Relaxed structures from a DFT study of an O vacancy near the interface of nitrided SiO2 on the polar faces of 4H-SiC

They can include metastable forms and reference structures, such as a clean host or a free molecule. Learned potentials proposed many of the starting structures, and made any amorphous part.

A periodic cell (C83H3N13O61Si122), relaxed in r2SCAN:
282
Lattice="11.0972 0 0 -0.4268 11.089 0 -0.4669 -0.38 26.8402" pbc="T T T"
C 7.994 0.708 0.57
C 2.033 2.09 0.702
C 0.204 7.972 0.711
C 10.129 2.952 0.823
C 6.327 6.544 0.773
C 3.361 7.341 0.808
N 5.017 1.407 0.93
C 1.221 5.094 0.874
N 8.385 8.806 0.904
N 5.419 9.589 0.901
N 2.474 10.278 0.943
N 10.556 10.989 0.913
N 7.107 3.627 0.985
N 4.208 4.316 0.964
N 9.256 5.842 1.016
Si 9.741 1.147 1.329
Si 4.985 7.865 1.331
Si 2.078 8.521 1.282
Si 10.06 9.305 1.322
Si 7.104 10.013 1.282
Si 1.601 0.336 1.362
Si 6.686 1.924 1.363
Si 3.77 2.632 1.356
Si 0.777 3.37 1.428
Si 8.781 4.157 1.449
Si 5.845 4.803 1.436
Si 2.974 5.635 1.369
Si 8.045 7.094 1.402
Si 4.152 10.775 1.367
Si -0.145 6.275 1.479
C 9.695 1.151 3.232
C 1.994 8.53 3.233
C 10.133 9.262 3.233
C 7.146 10.047 3.212
C 1.59 0.401 3.256
C 6.721 1.874 3.256
C 3.721 2.613 3.26
C 0.757 3.354 3.298
C 8.842 4.107 3.316
C 5.866 4.849 3.31
C 2.897 5.58 3.289
C -0.107 6.307 3.331
C 7.991 7.074 3.288
C 5.042 7.808 3.263
C 4.154 10.755 3.263
Si 6.286 0.154 3.884
Si 3.299 0.889 3.889
Si 0.315 1.625 3.885
Si 8.418 2.37 3.895
Si 5.434 3.111 3.896
Si 2.47 3.862 3.903
Si 10.562 4.582 3.924
Si 7.564 5.349 3.924
Si 4.591 6.092 3.904
Si 1.616 6.812 3.895
Si 9.702 7.555 3.907
Si 6.718 8.316 3.888
Si 3.72 9.018 3.864
Si 0.739 9.753 3.873
Si 8.849 10.505 3.859
C 6.287 0.15 5.794
C 3.3 0.887 5.793
C 0.311 1.622 5.785
C 8.422 2.364 5.794
C 5.442 3.106 5.794
C 2.458 3.847 5.801
C 10.561 4.582 5.81
C 7.569 5.339 5.813
C 4.592 6.075 5.804
C 1.6 6.805 5.802
C 9.7 7.55 5.802
C 6.718 8.298 5.8
C 3.721 9.02 5.786
C 0.736 9.753 5.784
C 8.848 10.496 5.771
Si 1.591 0.383 6.394
Si 9.702 1.123 6.394
Si 6.716 1.871 6.413
Si 3.736 2.612 6.404
Si 0.749 3.347 6.403
Si 8.845 4.097 6.403
Si 5.861 4.837 6.416
Si 2.887 5.577 6.406
Si -0.113 6.318 6.403
Si 7.994 7.063 6.422
Si 5.007 7.798 6.412
Si 2.018 8.527 6.414
Si 10.13 9.272 6.409
Si 7.142 10.012 6.412
Si 4.15 10.741 6.408
C 1.594 0.373 8.286
C 9.701 1.113 8.283
C 6.717 1.87 8.314
C 3.742 2.609 8.294
C 0.746 3.343 8.297
C 8.838 4.095 8.285
C 5.859 4.829 8.315
C 2.887 5.57 8.298
C -0.123 6.316 8.292
C 7.993 7.052 8.323
C 5.003 7.786 8.317
C 2.015 8.52 8.327
C 10.128 9.268 8.314
C 7.138 10.005 8.316
C 4.15 10.736 8.318
Si -0.106 -0.099 8.932
Si 7.997 0.637 8.934
Si 5.007 1.373 8.935
Si 2.045 2.085 8.884
Si 10.104 2.845 8.866
Si 7.141 3.599 8.93
Si 4.153 4.332 8.935
Si 1.174 5.101 8.882
Si 9.277 5.811 8.926
Si 6.281 6.554 8.938
Si 3.298 7.288 8.947
Si 0.302 8.03 8.944
Si 8.422 8.779 8.938
Si 5.43 9.503 8.944
Si 2.44 10.243 8.947
C 10.094 2.837 10.725
C 7.999 0.636 10.842
C 5.003 1.367 10.841
C 2.053 2.067 10.756
C 7.146 3.599 10.835
C 1.173 5.105 10.753
C 9.277 5.801 10.836
C 6.282 6.547 10.845
C 8.424 8.781 10.843
C -0.101 -0.096 10.852
C 4.153 4.326 10.851
C 3.288 7.275 10.867
C 0.288 8.021 10.865
C 5.424 9.487 10.856
C 2.433 10.233 10.872
Si 0.741 3.333 11.149
Si 9.717 1.145 11.441
Si 6.71 1.874 11.441
Si 8.872 4.064 11.434
Si 7.997 7.049 11.431
Si 1.597 0.393 11.501
Si 3.714 2.599 11.456
Si 5.867 4.821 11.464
Si 2.856 5.539 11.469
Si -0.117 6.275 11.467
Si 4.995 7.754 11.489
Si 1.994 8.502 11.477
Si 10.126 9.28 11.475
Si 7.13 10.002 11.456
Si 4.15 10.728 11.462
C 0.743 3.32 12.879
C 6.694 1.88 13.318
C 8.003 7.052 13.308
C 9.736 1.167 13.352
C 3.696 2.604 13.376
C 8.905 4.049 13.372
C 5.897 4.824 13.382
C 2.836 5.497 13.413
C -0.125 6.246 13.427
C 4.976 7.719 13.425
C 1.975 8.489 13.38
C 10.117 9.301 13.407
C 7.124 10.006 13.353
C 4.146 10.707 13.364
C 1.597 0.405 13.526
Si 6.268 0.155 13.947
Si 0.368 1.835 13.909
Si 8.414 2.353 13.937
Si 2.227 3.731 13.883
Si -0.367 4.375 13.892
Si 7.641 5.32 13.9
Si 9.683 7.567 13.945
Si 3.698 8.98 13.932
Si 3.343 0.882 14.015
Si 5.429 3.12 13.985
Si 1.575 6.728 14.005
Si 6.706 8.262 13.975
Si 8.814 10.55 13.959
Si 4.557 5.957 14.05
Si 0.715 9.73 14.084
C 0.763 3.31 15.2
O 7.84 5.449 15.534
H 6.729 8.253 15.459
O 3.653 0.958 15.642
O 8.404 2.178 15.582
O 3.492 8.916 15.569
O 8.584 10.717 15.611
N 6.321 0.393 15.696
O 4.538 5.664 15.699
N 9.52 7.721 15.69
N 5.392 3.094 15.752
N 1.613 6.767 15.8
N 0.721 9.359 15.872
Si 7.939 0.739 16.204
Si 5.079 1.452 16.288
H 0.754 3.262 16.292
Si 2.142 8.395 16.275
Si 8.922 6.268 16.388
O 10.291 5.342 16.544
Si 5.009 4.478 16.729
Si 10.453 8.716 16.72
Si 0.603 6.048 16.95
O 6.106 5.166 17.73
O 7.934 0.846 17.786
O 3.913 3.901 17.825
O 8.265 6.688 17.774
O -0.05 7.457 17.793
O 2.52 8.329 17.821
O 4.933 1.491 17.904
O 9.792 9.54 17.926
O 1.083 5.534 18.435
Si 6.878 6.329 18.531
Si 4.001 2.548 18.735
O 6.003 7.685 18.675
O 0.272 0.59 18.789
O 2.516 1.932 18.909
Si 7.611 0.372 19.288
Si 0.357 6.721 19.335
Si 2.478 8.813 19.35
O 6.004 10.338 19.324
Si 10.001 10.441 19.256
O 2.063 10.368 19.362
Si 1.715 0.703 19.538
Si 5.551 8.824 19.743
O 8.556 10.798 19.792
O 7.438 5.814 19.947
O 1.391 7.747 20.021
O 3.95 8.71 19.964
O 7.424 1.721 20.146
O 4.629 2.735 20.195
O 10.172 6.194 20.151
O -0.373 9.783 20.578
Si 8.778 5.507 20.796
O 8.908 3.888 20.878
O 1.394 0.862 21.125
O 6.237 8.448 21.142
Si 7.897 2.698 21.365
Si 5.101 2.555 21.732
Si 0.201 10.689 21.841
O 6.508 3.356 21.897
O 5.415 1.023 22.173
O 8.528 6.138 22.237
O 7.567 10.447 22.17
O 8.632 1.845 22.523
Si 6.599 9.208 22.514
O 10.5 0.065 22.748
O 3.907 3.035 22.673
O 1.266 9.956 22.791
Si 8.949 0.335 23.031
O 2.198 7.136 22.991
O 1.84 4.451 23.221
O 5.283 9.771 23.249
O 7.357 8.175 23.447
Si 7.653 6.6 23.513
Si 5.265 0.199 23.57
O 6.288 5.754 23.639
Si 1.338 5.913 23.671
O -0.25 6.093 23.751
Si 3.102 3.67 23.909
O 3.718 0.173 23.954
Si 1.991 10.349 24.201
Si 2.808 7.493 24.524
O 8.621 0.002 24.589
O 4.388 7.26 24.603
O 4.164 4.609 24.68
O 6.144 0.827 24.786
Si 5.175 5.857 24.819
O 2.488 2.596 24.942
O 8.503 6.468 24.853
O 2.408 8.984 24.935
O 1.459 0.146 25.129
O -0.128 2.134 25.206
Si 10.004 6.046 25.167
O 1.948 6.244 25.16
O 8.232 2.355 25.367
O 9.935 4.454 25.489
Si 7.594 0.845 25.551
Si 1.365 1.674 25.675
Si 9.69 2.901 25.854
O -0.427 7.179 26.138
O 6 5.924 26.19
H 0.785 4.732 26.625

A periodic cell (C83H3N13O61Si122, charge +2), relaxed in r2SCAN:
282
Lattice="11.0972 0 0 -0.4268 11.089 0 -0.4669 -0.38 26.8402" pbc="T T T"
C 7.973 0.702 0.547
C 2.02 2.084 0.701
C 3.277 7.311 0.715
C 10.114 2.943 0.803
C 6.334 6.522 0.762
C 0.194 7.972 0.751
N 4.995 1.387 0.916
C 1.199 5.076 0.865
N 8.37 8.796 0.892
N 5.394 9.568 0.863
N 2.437 10.258 0.937
N 10.534 10.982 0.899
N 7.088 3.618 0.969
N 4.187 4.298 0.959
N 9.255 5.846 0.991
Si 9.716 1.138 1.32
Si 5.026 7.863 1.304
Si 10.032 9.309 1.329
Si 7.094 10.013 1.264
Si 1.566 0.337 1.361
Si 6.671 1.91 1.356
Si 3.754 2.6 1.367
Si 0.75 3.344 1.433
Si 8.765 4.145 1.439
Si 5.837 4.783 1.444
Si 2.937 5.522 1.425
Si 8.043 7.092 1.415
Si 1.982 8.57 1.364
Si 4.13 10.768 1.367
Si -0.163 6.266 1.508
C 1.571 0.39 3.246
C 9.674 1.14 3.217
C 6.702 1.863 3.241
C 4.988 7.779 3.205
C 1.985 8.508 3.244
C 10.115 9.252 3.227
C 7.12 10.035 3.188
C 4.135 10.741 3.249
C 3.705 2.6 3.256
C 0.737 3.342 3.292
C 8.825 4.099 3.299
C 5.848 4.834 3.303
C 2.874 5.574 3.288
C -0.127 6.293 3.339
C 7.974 7.063 3.281
Si 6.269 0.147 3.882
Si 3.28 0.877 3.894
Si 0.292 1.611 3.889
Si 8.399 2.36 3.893
Si 5.42 3.095 3.902
Si 2.446 3.836 3.914
Si 10.539 4.565 3.934
Si 7.549 5.335 3.928
Si 4.577 6.067 3.91
Si 1.586 6.795 3.92
Si 9.681 7.548 3.92
Si 6.694 8.305 3.868
Si 3.705 9.015 3.874
Si 0.714 9.751 3.884
Si 8.826 10.496 3.859
C 6.271 0.141 5.781
C 3.285 0.876 5.785
C 0.295 1.61 5.778
C 8.407 2.355 5.783
C 5.427 3.096 5.788
C 2.443 3.838 5.795
C 10.544 4.57 5.807
C 7.553 5.328 5.804
C 4.575 6.066 5.793
C 1.584 6.794 5.803
C 9.683 7.541 5.8
C 6.691 8.286 5.772
C 3.707 9.008 5.776
C 0.722 9.741 5.777
C 8.829 10.485 5.76
Si 1.577 0.374 6.4
Si 9.685 1.114 6.396
Si 6.702 1.862 6.416
Si 3.723 2.602 6.41
Si 0.732 3.336 6.41
Si 8.828 4.085 6.409
Si 5.848 4.826 6.421
Si 2.872 5.565 6.416
Si -0.132 6.306 6.413
Si 7.973 7.053 6.421
Si 4.99 7.787 6.418
Si 2.004 8.518 6.423
Si 10.112 9.263 6.414
Si 7.123 10.002 6.409
Si 4.137 10.733 6.413
C 1.582 0.365 8.281
C 9.688 1.105 8.276
C 6.704 1.862 8.306
C 3.73 2.601 8.289
C 0.734 3.335 8.291
C 8.825 4.088 8.28
C 5.846 4.821 8.309
C 2.876 5.562 8.294
C -0.136 6.309 8.289
C 7.978 7.046 8.312
C 4.991 7.778 8.31
C 2.004 8.513 8.321
C 10.116 9.261 8.308
C 7.124 9.995 8.303
C 4.138 10.727 8.311
Si -0.118 -0.105 8.935
Si 7.985 0.629 8.934
Si 4.996 1.365 8.938
Si 2.033 2.077 8.888
Si 10.091 2.837 8.868
Si 7.129 3.591 8.933
Si 4.142 4.324 8.94
Si 1.162 5.093 8.886
Si 9.263 5.804 8.928
Si 6.27 6.546 8.941
Si 0.29 8.023 8.947
Si 8.41 8.773 8.939
Si 5.419 9.496 8.946
Si 3.287 7.28 8.952
Si 2.429 10.237 8.951
C 10.086 2.832 10.721
C 1.165 5.1 10.749
C -0.108 -0.102 10.848
C 7.99 0.63 10.836
C 4.995 1.362 10.837
C 2.045 2.062 10.753
C 7.138 3.593 10.831
C 4.146 4.32 10.848
C 9.267 5.797 10.831
C 6.274 6.542 10.84
C 8.415 8.776 10.838
C 3.28 7.269 10.863
C 0.28 8.016 10.86
C 5.416 9.482 10.851
C 2.426 10.229 10.868
Si 0.733 3.328 11.151
Si 9.71 1.14 11.441
Si 6.702 1.869 11.443
Si 8.864 4.06 11.435
Si 7.989 7.045 11.433
Si 1.59 0.388 11.504
Si 3.706 2.593 11.46
Si 5.86 4.816 11.466
Si 2.85 5.533 11.472
Si -0.125 6.27 11.468
Si 4.988 7.749 11.489
Si 1.987 8.498 11.476
Si 10.118 9.275 11.475
Si 7.122 9.997 11.458
Si 4.143 10.724 11.464
C 0.739 3.316 12.878
C 9.731 1.163 13.347
C 6.689 1.878 13.318
C 7.999 7.05 13.307
C 3.692 2.602 13.377
C 8.901 4.047 13.368
C 5.894 4.822 13.38
C 2.834 5.494 13.411
C -0.129 6.243 13.424
C 4.973 7.717 13.42
C 1.972 8.488 13.374
C 10.112 9.297 13.402
C 7.118 10.004 13.352
C 4.143 10.707 13.364
C 1.594 0.403 13.523
Si 0.364 1.831 13.908
Si 8.41 2.351 13.933
Si 2.223 3.727 13.884
Si -0.37 4.372 13.891
Si 7.638 5.317 13.9
Si 9.68 7.565 13.944
Si 3.696 8.98 13.927
Si 6.265 0.154 13.953
Si 3.341 0.881 14.021
Si 5.426 3.119 13.987
Si 4.556 5.958 14.049
Si 1.574 6.728 13.997
Si 6.702 8.26 13.975
Si 8.811 10.547 13.956
Si 0.71 9.73 14.077
C 0.759 3.306 15.198
O 7.844 5.445 15.535
H 6.722 8.249 15.459
O 3.657 0.961 15.649
O 8.407 2.178 15.577
O 3.495 8.922 15.564
O 8.586 10.712 15.608
N 6.322 0.397 15.704
O 4.553 5.678 15.701
N 9.522 7.717 15.693
N 5.393 3.101 15.755
N 1.622 6.772 15.79
N 0.719 9.362 15.864
Si 7.946 0.739 16.199
Si 5.082 1.46 16.296
H 0.749 3.256 16.29
Si 2.142 8.402 16.261
Si 8.936 6.255 16.384
O 10.309 5.336 16.535
Si 5.016 4.489 16.728
Si 10.455 8.719 16.713
Si 0.62 6.041 16.933
O 7.965 0.845 17.783
O 3.903 3.92 17.816
O 6.111 5.162 17.751
O 8.303 6.649 17.79
O -0.032 7.461 17.789
O 2.513 8.345 17.812
O 4.938 1.514 17.918
O 9.81 9.543 17.932
O 1.11 5.536 18.421
Si 6.905 6.321 18.534
Si 4.016 2.585 18.74
O 6.053 7.695 18.658
O 0.315 0.583 18.825
O 2.55 1.947 18.991
Si 7.65 0.387 19.284
Si 0.393 6.734 19.305
Si 2.511 8.814 19.338
O 6.037 10.355 19.335
Si 10.029 10.435 19.262
O 2.103 10.367 19.405
Si 1.752 0.699 19.579
Si 5.584 8.832 19.713
O 9.02 -0.272 19.81
O 3.986 8.695 19.943
O 7.466 5.838 19.974
O 1.443 7.728 20.035
O 7.473 1.749 20.136
O 4.658 2.85 20.194
O 10.227 6.216 20.161
O -0.353 9.75 20.588
Si 8.83 5.53 20.778
O 8.989 3.915 20.878
O 6.247 8.448 21.127
O 1.42 0.825 21.175
Si 7.973 2.72 21.342
Si 5.187 2.651 21.698
O 6.601 3.424 21.877
Si 0.217 10.642 21.852
O 5.504 1.116 22.116
O 8.636 6.168 22.245
O 7.561 10.473 22.157
O 8.699 1.855 22.505
Si 6.585 9.239 22.479
O 4.031 3.157 22.713
O 10.519 0.005 22.776
O 1.284 9.895 22.826
Si 8.97 0.335 23.013
O 5.256 9.828 23.187
O 1.89 4.487 23.363
O 7.327 8.199 23.425
Si 5.289 0.278 23.484
Si 7.712 6.648 23.471
O 2.338 7.118 23.548
O 6.383 5.731 23.625
Si 1.345 5.919 23.65
O 3.71 0.364 23.754
O -0.16 6.163 23.899
Si 3.228 3.691 23.976
Si 2.075 10.471 24.13
O 8.619 0.006 24.573
O 4.138 4.791 24.717
O 4.669 7.395 24.694
O 6.131 0.847 24.758
Si 5.316 5.901 24.819
O 8.539 6.585 24.843
Si 3.122 7.728 24.878
O 2.566 2.652 24.999
O 2.738 9.256 24.957
O 1.519 0.212 25.084
O -0.08 2.206 25.192
O 8.234 2.352 25.345
Si 9.961 6.059 25.268
Si 7.583 0.844 25.522
O 9.887 4.462 25.462
Si 1.397 1.713 25.677
Si 9.686 2.893 25.837
O 2.534 6.83 26.096
O 6.108 5.844 26.205
O -0.345 7.156 26.18
H 0.752 4.69 26.613

A periodic cell (C83H3N13O61Si122, charge +2), relaxed in r2SCAN:
282
Lattice="11.0972 0 0 -0.4268 11.089 0 -0.4669 -0.38 26.8402" pbc="T T T"
C 7.981 0.709 0.546
C 2.019 2.078 0.704
C 6.347 6.523 0.746
C 0.184 7.964 0.719
C 10.119 2.948 0.802
N 4.999 1.386 0.92
C 1.207 5.074 0.869
N 8.378 8.798 0.895
N 5.413 9.579 0.875
N 2.445 10.261 0.936
N 10.538 10.983 0.902
N 7.09 3.619 0.97
N 4.189 4.295 0.97
N 9.252 5.837 1.011
C 3.332 7.317 1.033
Si 9.721 1.146 1.315
Si 5.08 7.888 1.296
Si 1.975 8.585 1.32
Si 10.038 9.313 1.325
Si 7.115 10.025 1.262
Si 1.567 0.342 1.357
Si 6.678 1.911 1.352
Si 3.75 2.592 1.362
Si 0.753 3.339 1.429
Si 8.771 4.143 1.439
Si 5.841 4.782 1.437
Si 2.941 5.496 1.428
Si 8.057 7.089 1.41
Si 4.137 10.774 1.366
Si -0.163 6.258 1.492
C 1.573 0.386 3.245
C 9.676 1.139 3.216
C 6.704 1.862 3.24
C 4.987 7.775 3.232
C 1.989 8.499 3.245
C 10.116 9.25 3.225
C 7.126 10.036 3.189
C 4.137 10.738 3.248
C 3.707 2.595 3.255
C 0.737 3.337 3.293
C 8.825 4.094 3.301
C 5.851 4.835 3.299
C 2.874 5.564 3.311
C -0.124 6.29 3.332
C 7.978 7.062 3.28
Si 6.272 0.147 3.882
Si 3.281 0.874 3.893
Si 0.291 1.608 3.888
Si 8.4 2.358 3.893
Si 5.421 3.092 3.899
Si 2.442 3.817 3.918
Si 10.54 4.561 3.932
Si 7.553 5.332 3.926
Si 4.58 6.056 3.917
Si 1.582 6.786 3.921
Si 9.686 7.544 3.917
Si 6.72 8.31 3.869
Si 3.703 9.019 3.874
Si 0.707 9.755 3.878
Si 8.832 10.498 3.859
C 6.27 0.139 5.78
C 3.286 0.873 5.784
C 0.295 1.606 5.777
C 8.407 2.351 5.783
C 5.427 3.093 5.785
C 2.442 3.833 5.798
C 10.543 4.567 5.805
C 7.552 5.324 5.803
C 4.575 6.062 5.798
C 1.583 6.791 5.804
C 9.683 7.537 5.796
C 6.69 8.283 5.772
C 3.706 9.005 5.776
C 0.724 9.737 5.773
C 8.83 10.482 5.759
Si 1.578 0.373 6.399
Si 9.685 1.111 6.397
Si 6.703 1.86 6.416
Si 3.725 2.598 6.411
Si 0.728 3.332 6.411
Si 8.828 4.081 6.408
Si 5.85 4.82 6.423
Si 2.87 5.56 6.418
Si -0.135 6.302 6.414
Si 7.975 7.046 6.42
Si 4.99 7.784 6.419
Si 2.002 8.514 6.425
Si 10.11 9.258 6.413
Si 7.123 10.004 6.409
Si 4.137 10.733 6.414
C 1.58 0.361 8.278
C 9.686 1.101 8.275
C 6.702 1.858 8.304
C 3.728 2.598 8.287
C 0.732 3.331 8.289
C 8.823 4.084 8.278
C 5.844 4.817 8.307
C 2.873 5.559 8.293
C -0.137 6.305 8.287
C 7.976 7.043 8.309
C 4.988 7.775 8.308
C 2.002 8.509 8.32
C 10.115 9.258 8.305
C 7.122 9.991 8.301
C 4.136 10.724 8.309
Si -0.12 -0.109 8.936
Si 7.983 0.626 8.935
Si 4.995 1.362 8.938
Si 2.031 2.074 8.888
Si 10.088 2.833 8.868
Si 7.128 3.587 8.934
Si 4.14 4.32 8.941
Si 1.158 5.089 8.887
Si 9.261 5.799 8.928
Si 6.268 6.542 8.941
Si 0.287 8.019 8.948
Si 8.408 8.769 8.939
Si 5.417 9.493 8.946
Si 3.284 7.276 8.953
Si 2.427 10.234 8.952
C 10.082 2.828 10.718
C 1.161 5.096 10.747
C -0.112 -0.105 10.845
C 7.986 0.627 10.833
C 4.991 1.359 10.834
C 2.041 2.058 10.751
C 7.134 3.59 10.829
C 4.142 4.317 10.845
C 9.264 5.794 10.829
C 6.27 6.538 10.837
C 8.411 8.773 10.834
C 5.412 9.479 10.848
C 3.276 7.266 10.86
C 0.276 8.012 10.858
C 2.422 10.226 10.865
Si 0.729 3.324 11.151
Si 9.706 1.136 11.441
Si 6.698 1.865 11.443
Si 8.861 4.056 11.437
Si 7.985 7.041 11.433
Si 1.586 0.385 11.506
Si 3.702 2.59 11.46
Si 5.856 4.812 11.467
Si 2.845 5.529 11.473
Si -0.129 6.267 11.47
Si 4.984 7.746 11.49
Si 1.982 8.495 11.477
Si 10.114 9.272 11.476
Si 7.118 9.994 11.458
Si 4.139 10.721 11.464
C 0.734 3.313 12.877
C 9.726 1.16 13.345
C 6.684 1.875 13.313
C 7.994 7.046 13.303
C 7.112 10.001 13.349
C 3.687 2.598 13.372
C 8.896 4.043 13.365
C 5.889 4.819 13.377
C 2.828 5.49 13.407
C -0.134 6.24 13.421
C 4.967 7.714 13.416
C 1.966 8.484 13.37
C 10.107 9.295 13.399
C 4.137 10.703 13.359
C 1.588 0.399 13.519
Si 0.359 1.828 13.907
Si 8.405 2.348 13.933
Si 2.218 3.724 13.883
Si -0.376 4.369 13.893
Si 7.633 5.314 13.9
Si 9.674 7.562 13.945
Si 3.689 8.976 13.925
Si 6.258 0.151 13.951
Si 3.335 0.877 14.018
Si 5.42 3.116 13.987
Si 4.549 5.953 14.048
Si 1.568 6.725 14.001
Si 6.696 8.256 13.974
Si 8.804 10.544 13.957
Si 0.705 9.725 14.081
C 0.753 3.3 15.197
O 7.841 5.442 15.531
H 6.715 8.246 15.457
O 3.649 0.958 15.642
O 8.399 2.175 15.574
O 3.487 8.919 15.558
O 8.575 10.712 15.605
N 6.313 0.395 15.698
O 4.54 5.671 15.694
N 9.513 7.716 15.687
N 5.385 3.097 15.75
N 1.615 6.769 15.789
N 0.713 9.357 15.861
Si 7.935 0.738 16.202
Si 5.072 1.457 16.295
H 0.743 3.252 16.288
Si 2.138 8.398 16.267
Si 8.926 6.257 16.386
O 10.301 5.338 16.53
Si 5.008 4.486 16.728
Si 10.448 8.714 16.716
Si 0.609 6.046 16.941
O 6.104 5.168 17.735
O 7.941 0.848 17.782
O 3.901 3.916 17.815
O 8.279 6.667 17.778
O -0.042 7.46 17.783
O 2.518 8.341 17.811
O 4.928 1.51 17.912
O 9.788 9.541 17.921
O 1.101 5.539 18.423
Si 6.886 6.327 18.532
Si 3.997 2.575 18.736
O 6.025 7.694 18.666
O 0.286 0.587 18.793
O 2.521 1.947 18.937
Si 10.006 10.441 19.249
Si 7.624 0.385 19.286
Si 0.379 6.73 19.319
Si 2.49 8.82 19.339
O 6.017 10.351 19.333
O 2.079 10.375 19.373
Si 1.725 0.706 19.544
Si 5.561 8.832 19.725
O 8.997 -0.272 19.801
O 7.446 5.828 19.959
O 1.41 7.751 20.02
O 3.963 8.711 19.951
O 7.44 1.743 20.138
O 10.193 6.208 20.132
O 4.622 2.806 20.198
O -0.372 9.769 20.573
Si 8.809 5.527 20.773
O 8.944 3.91 20.878
O 1.398 0.85 21.137
O 6.229 8.45 21.137
Si 7.926 2.721 21.346
Si 5.132 2.62 21.714
Si 0.2 10.672 21.829
O 6.547 3.401 21.884
O 5.455 1.081 22.135
O 8.602 6.18 22.224
O 7.547 10.471 22.165
O 8.655 1.861 22.512
Si 6.579 9.23 22.494
O 3.971 3.109 22.715
O 10.504 0.039 22.754
O 1.266 9.939 22.801
Si 8.956 0.345 23.005
O 2.354 7.143 23.045
O 5.255 9.805 23.224
O 1.909 4.517 23.444
O 7.328 8.199 23.444
Si 5.272 0.253 23.514
Si 7.704 6.643 23.471
O 6.363 5.747 23.625
Si 1.466 6.002 23.835
O -0.118 6.175 23.849
O 3.709 0.296 23.85
Si 3.193 3.681 23.988
Si 2.036 10.422 24.146
Si 2.996 7.628 24.49
O 8.628 0.02 24.574
O 4.545 7.307 24.712
O 6.136 0.849 24.767
O 4.236 4.644 24.771
Si 5.289 5.858 24.818
O 8.553 6.538 24.822
O 2.615 9.116 24.902
O 2.574 2.597 25.014
O 1.498 0.162 25.126
O -0.088 2.178 25.2
Si 10.023 6.07 25.171
O 2.112 6.489 25.31
O 8.237 2.373 25.355
Si 7.591 0.861 25.511
O 9.932 4.479 25.488
Si 1.394 1.687 25.668
Si 9.699 2.913 25.826
O 6.122 5.904 26.196
O -0.407 7.189 26.172
H 0.777 4.698 26.62
